Relaxed point defects in Ho3Cu3AlSi2 (Pnma)

Each is one defect in a periodic cell, named by the atoms that it adds and removes. Nearby atoms may have rearranged, and its site needn't be the most stable one. Unless it was free, the lattice is the bulk crystal's, which may come from another functional.

One Ho vacancy (Al8Cu24Ho23Si16), relaxed in r2SCAN:
71
Lattice="-6.9747 0 7.2289 13.9494 0 0 0 12.8006 0" pbc="T T T"
Cu 8.329 3.219 0.545
Cu 8.264 11.704 0.546
Cu 1.322 3.215 0.552
Cu 1.33 7.449 0.588
Cu 8.296 7.431 0.576
Si 5.597 7.516 0.642
Si 12.529 7.497 0.647
Cu 1.318 11.736 0.573
Al 5.588 3.228 0.695
Al 12.576 3.227 0.728
Si 5.55 11.718 0.667
Si 12.522 11.686 0.656
Ho 3.525 1 1.518
Ho 10.508 0.978 1.502
Ho 3.545 5.44 1.498
Ho 10.48 5.421 1.487
Ho 3.556 9.593 1.513
Ho 10.488 9.564 1.469
Ho 0.034 0.984 2.102
Ho 7.016 0.99 2.101
Ho 7.019 5.423 2.106
Ho 0.069 9.56 2.149
Ho 7.033 9.589 2.101
Ho 0.02 5.498 2.248
Al 2.078 3.215 2.901
Al 9.078 3.207 2.918
Cu -2.222 7.454 3.023
Si 2.146 7.506 2.959
Cu 4.822 7.459 3.039
Si 9.018 7.486 2.978
Cu -2.159 11.724 3.04
Si 2.063 11.709 2.958
Si 9.053 11.684 2.96
Cu -2.16 3.189 3.072
Cu 4.832 3.214 3.069
Cu 4.802 11.745 3.059
Cu 2.198 9.617 4.142
Cu 9.154 1.046 4.177
Cu 2.172 1.06 4.187
Si -2.145 5.285 4.247
Cu 2.181 5.33 4.181
Cu 9.144 5.342 4.196
Cu 9.11 9.589 4.153
Si -2.078 1.092 4.263
Si 4.908 1.098 4.273
Si 4.935 5.31 4.269
Al -2.028 9.568 4.324
Al 4.905 9.589 4.33
Ho -0.06 3.197 5.13
Ho 6.923 3.208 5.136
Ho 6.948 7.381 5.13
Ho -0.041 11.846 5.136
Ho 6.94 11.814 5.138
Ho -3.547 3.207 5.733
Ho 3.429 3.221 5.716
Ho -3.453 7.373 5.716
Ho 3.391 7.376 5.677
Ho -3.514 11.792 5.715
Ho 3.42 11.785 5.719
Al 1.222 9.455 6.423
Al -5.568 9.586 6.529
Si -5.549 1.098 6.58
Si 1.43 1.105 6.587
Si -5.556 5.312 6.602
Si 1.381 5.337 6.554
Cu -1.229 5.408 6.601
Cu -1.341 1.067 6.667
Cu 5.654 1.061 6.667
Cu 5.681 5.356 6.684
Cu -1.399 9.622 6.697
Cu 5.661 9.595 6.691

One Cu vacancy (Al8Cu23Ho24Si16), relaxed in r2SCAN:
71
Lattice="-6.9747 0 7.2289 13.9494 0 0 0 12.8006 0" pbc="T T T"
Cu 1.358 3.195 0.536
Cu 8.302 3.195 0.54
Cu 8.264 7.454 0.573
Si 12.352 7.506 0.621
Cu 1.349 11.741 0.578
Cu 8.292 11.751 0.575
Al 5.575 3.203 0.705
Al 12.567 3.224 0.723
Si 5.534 7.496 0.651
Si 5.551 11.704 0.653
Si 12.519 11.69 0.657
Ho 3.526 0.989 1.524
Ho 10.505 0.986 1.519
Ho 3.539 5.418 1.52
Ho 10.475 5.422 1.525
Ho 3.555 9.602 1.541
Ho 10.487 9.596 1.515
Ho 0.112 5.562 1.952
Ho 0.08 9.514 2.038
Ho 0.041 0.981 2.088
Ho 7.009 0.987 2.105
Ho 7.003 5.417 2.124
Ho 7.015 9.594 2.119
Al 2.078 3.219 2.903
Al 9.058 3.193 2.899
Cu -2.127 7.451 3.045
Si 8.992 7.497 2.98
Cu -2.152 11.738 3.042
Si 2.058 11.701 2.967
Si 9.022 11.704 2.968
Cu -2.151 3.202 3.07
Cu 4.828 3.203 3.074
Si 2.112 7.511 3.057
Cu 4.825 7.45 3.058
Cu 4.818 11.745 3.055
Cu 9.133 1.05 4.188
Cu 2.145 1.064 4.181
Si -2.037 5.311 4.239
Cu 2.151 5.34 4.193
Cu 9.134 5.336 4.166
Cu 2.137 9.627 4.184
Cu 9.126 9.598 4.157
Si -2.052 1.092 4.261
Si 4.91 1.099 4.271
Si 4.912 5.305 4.275
Al -2.069 9.59 4.307
Al 4.882 9.595 4.337
Ho -0.054 3.212 5.105
Ho 6.922 3.189 5.136
Ho -0.025 7.384 5.104
Ho -0.039 11.804 5.116
Ho 6.936 11.814 5.147
Ho 6.94 7.387 5.203
Ho -3.529 3.193 5.696
Ho 3.432 3.203 5.725
Ho -3.529 7.378 5.726
Ho 3.424 7.386 5.729
Ho -3.516 11.804 5.708
Ho 3.442 11.819 5.721
Si -5.502 5.27 6.529
Al -5.546 9.604 6.523
Al 1.371 9.606 6.537
Si -5.539 1.089 6.585
Si 1.421 1.098 6.579
Si 1.402 5.297 6.589
Cu -1.314 1.055 6.662
Cu 5.648 1.06 6.673
Cu -1.303 5.346 6.657
Cu 5.624 5.354 6.661
Cu -1.339 9.6 6.688
Cu 5.668 9.591 6.692

One Al vacancy (Al7Cu24Ho24Si16), relaxed in r2SCAN:
71
Lattice="-6.9747 0 7.2289 13.9494 0 0 0 12.8006 0" pbc="T T T"
Cu 1.277 3.2 0.534
Cu 8.312 3.2 0.536
Cu 1.361 7.452 0.579
Si 5.543 7.479 0.649
Cu 8.289 7.454 0.569
Cu 1.361 11.749 0.579
Si 5.543 11.721 0.649
Cu 8.289 11.747 0.569
Al 5.554 3.2 0.656
Al 12.52 3.2 0.714
Si 12.511 7.498 0.653
Si 12.511 11.703 0.653
Ho 10.478 0.997 1.516
Ho 10.478 5.403 1.516
Ho 3.55 9.6 1.516
Ho 10.507 9.6 1.52
Ho 3.478 1.129 1.619
Ho 3.478 5.271 1.619
Ho 0.028 0.998 2.079
Ho 7.001 0.991 2.087
Ho 0.028 5.402 2.079
Ho 7.001 5.409 2.087
Ho 0.059 9.6 2.091
Ho 7.023 9.6 2.092
Al 9.016 3.2 2.929
Si 2.065 7.489 2.947
Si 2.065 11.712 2.947
Cu -2.168 7.449 3.043
Cu 4.794 7.434 3.031
Si 9.03 7.496 2.974
Si 9.03 11.705 2.974
Cu -2.168 11.752 3.043
Cu 4.794 11.766 3.031
Cu -2.166 3.2 3.067
Cu 5.127 3.2 3.083
Cu 2.156 1.015 4.218
Cu 9.139 1.052 4.196
Cu 9.139 5.349 4.196
Cu 2.156 5.385 4.218
Cu 2.159 9.6 4.158
Cu 9.118 9.6 4.159
Si -2.045 1.104 4.258
Si 4.915 1.108 4.263
Si -2.045 5.297 4.258
Si 4.915 5.293 4.263
Al -2.087 9.6 4.318
Al 4.894 9.6 4.306
Ho -0.017 3.2 5.054
Ho -0.031 7.373 5.112
Ho 6.936 7.384 5.146
Ho -0.031 11.828 5.112
Ho 6.936 11.817 5.146
Ho 6.945 3.2 5.209
Ho -3.534 3.2 5.727
Ho 3.42 3.2 5.655
Ho -3.508 7.38 5.73
Ho 3.45 7.399 5.715
Ho -3.508 11.821 5.73
Ho 3.45 11.802 5.715
Al -5.564 9.6 6.528
Al 1.381 9.6 6.52
Si -5.516 1.08 6.606
Cu -1.333 1.055 6.649
Si 1.431 1.108 6.583
Si -5.516 5.321 6.606
Cu -1.333 5.345 6.649
Si 1.431 5.292 6.583
Cu 5.597 1.048 6.657
Cu 5.597 5.352 6.657
Cu -1.346 9.6 6.685
Cu 5.631 9.6 6.683

One Si vacancy (Al8Cu24Ho24Si15), relaxed in r2SCAN:
71
Lattice="-6.9747 0 7.2289 13.9494 0 0 0 12.8006 0" pbc="T T T"
Cu 1.341 3.196 0.54
Cu 8.299 3.191 0.548
Cu 1.199 7.45 0.47
Si 5.498 7.5 0.65
Cu 8.371 7.451 0.578
Cu 1.342 11.756 0.567
Cu 8.305 11.75 0.564
Al 5.531 3.213 0.713
Al 12.555 3.197 0.702
Si 12.523 7.495 0.654
Si 5.529 11.702 0.656
Si 12.534 11.696 0.651
Ho 3.514 0.989 1.512
Ho 10.502 0.98 1.518
Ho 10.503 5.41 1.51
Ho 10.517 9.6 1.509
Ho 3.462 5.505 1.607
Ho 3.524 9.576 1.565
Ho 0.034 0.988 2.103
Ho 7.002 0.996 2.085
Ho 0.026 5.4 2.095
Ho 7.024 5.395 2.069
Ho 0.075 9.597 2.103
Ho 7.045 9.611 2.088
Al 2.077 3.198 2.901
Al 9.063 3.196 2.911
Cu -2.137 7.448 3.044
Cu 5.096 7.455 3.036
Si 9.043 7.497 2.974
Cu -2.153 11.738 3.045
Si 2.038 11.716 2.951
Si 9.032 11.705 2.963
Cu 4.821 11.753 3.042
Cu -2.152 3.201 3.069
Cu 4.801 3.215 3.08
Cu 9.132 1.049 4.182
Cu 2.173 1.054 4.191
Cu 2.136 5.269 4.242
Cu 9.146 5.346 4.18
Cu 9.149 9.602 4.164
Cu 2.214 9.657 4.205
Si -2.068 1.095 4.265
Si 4.91 1.099 4.256
Si -2.076 5.31 4.265
Si 4.886 5.33 4.25
Al -2.083 9.583 4.321
Al 4.877 9.581 4.293
Ho -0.065 3.214 5.144
Ho 6.91 3.201 5.123
Ho 6.95 7.396 5.119
Ho -0.037 11.798 5.132
Ho 6.931 11.801 5.124
Ho -0.056 7.383 5.152
Ho -3.547 3.209 5.717
Ho 3.439 3.184 5.738
Ho 3.433 7.405 5.665
Ho -3.52 11.801 5.714
Ho 3.465 11.811 5.715
Ho -3.545 7.388 5.751
Al -5.563 9.613 6.533
Al 1.392 9.585 6.526
Si -5.553 1.094 6.569
Si 1.426 1.094 6.574
Si -5.555 5.292 6.578
Si 1.429 5.312 6.596
Cu 5.629 5.351 6.644
Cu 5.65 1.047 6.655
Cu -1.348 1.056 6.656
Cu -1.371 5.357 6.673
Cu -1.335 9.602 6.697
Cu 5.644 9.588 6.678
